Relaxed structures from a DFT study of a free-standing 1.29 nm thick (100) film of NiAl (Pm-3m); 9 atomic layers, both faces Al-terminated, with 6.1 F atoms/nm² adsorbed in an ordered layer on the top face

They can include metastable forms, forms that only their symmetry keeps from distorting, and reference structures, such as a clean host or a free molecule. Many lattices were held, and may come from another functional.

A film (10 Al, 1 F and 8 Ni atoms), relaxed in PBEsol:
19
Lattice="2.8616 2.8616 0 -2.8616 2.8616 0 0 0 26.4" pbc="T T F"
Al 1.379 1.397 7.448
Al 1.379 4.259 7.453
Ni -0.052 2.828 8.8
Ni 2.81 2.828 8.8
Al 1.379 1.397 10.289
Al 1.379 4.259 10.292
Ni -0.052 2.828 11.733
Ni 2.81 2.828 11.733
Al 1.379 1.397 13.17
Al 1.379 4.259 13.171
Ni -0.052 2.828 14.603
Ni 2.81 2.828 14.603
Al 1.379 4.259 16.025
Al 1.379 1.397 16.061
Ni -0.052 2.828 17.556
Ni 2.81 2.828 17.556
Al 1.379 4.259 18.787
Al 1.379 1.397 18.978
F 1.379 1.397 20.663

A film (10 Al, 1 F and 8 Ni atoms), relaxed in r2SCAN:
19
Lattice="2.8616 2.8616 0 -2.8616 2.8616 0 0 0 26.4" pbc="T T F"
Al 1.379 1.397 7.492
Al 1.379 4.259 7.493
Ni -0.052 2.828 8.805
Ni 2.81 2.828 8.805
Al 1.379 1.397 10.303
Al 1.379 4.259 10.304
Ni -0.052 2.828 11.741
Ni 2.81 2.828 11.741
Al 1.379 1.397 13.175
Al 1.379 4.259 13.173
Ni -0.052 2.828 14.606
Ni 2.81 2.828 14.606
Al 1.379 4.259 16.012
Al 1.379 1.397 16.053
Ni -0.052 2.828 17.541
Ni 2.81 2.828 17.541
Al 1.379 4.259 18.744
Al 1.379 1.397 18.954
F 1.379 1.397 20.633

A film (10 Al, 1 F and 8 Ni atoms), relaxed in PBEsol:
19
Lattice="2.8616 2.8616 0 -2.8616 2.8616 0 0 0 26.4" pbc="T T F"
Al -1.443 4.235 7.435
Al 1.433 4.235 7.435
Ni -0.005 2.812 8.785
Ni -0.005 5.658 8.785
Al -1.438 4.235 10.272
Al 1.428 4.235 10.272
Ni -0.005 2.802 11.716
Ni -0.005 5.668 11.716
Al -1.435 4.235 13.147
Al 1.425 4.235 13.147
Ni -0.005 2.8 14.578
Ni -0.005 5.67 14.578
Al -1.447 4.235 16.015
Al 1.438 4.235 16.015
Ni -0.005 2.836 17.502
Ni -0.005 5.634 17.502
Al 1.368 1.373 18.87
Al 1.484 4.235 18.87
F -0.005 1.373 20.233

A film (10 Al, 1 F and 8 Ni atoms), relaxed in r2SCAN:
19
Lattice="2.8616 2.8616 0 -2.8616 2.8616 0 0 0 26.4" pbc="T T F"
Al -1.428 4.235 7.469
Al 1.419 4.235 7.469
Ni -0.005 2.795 8.787
Ni -0.005 5.675 8.787
Al -1.432 4.235 10.282
Al 1.422 4.235 10.282
Ni -0.005 2.801 11.721
Ni -0.005 5.669 11.721
Al -1.435 4.235 13.15
Al 1.425 4.235 13.15
Ni -0.005 2.804 14.579
Ni -0.005 5.666 14.579
Al -1.45 4.235 16.01
Al 1.44 4.235 16.01
Ni -0.005 2.848 17.493
Ni -0.005 5.622 17.493
Al -1.366 1.373 18.843
Al 1.356 1.373 18.843
F -0.005 1.373 20.204
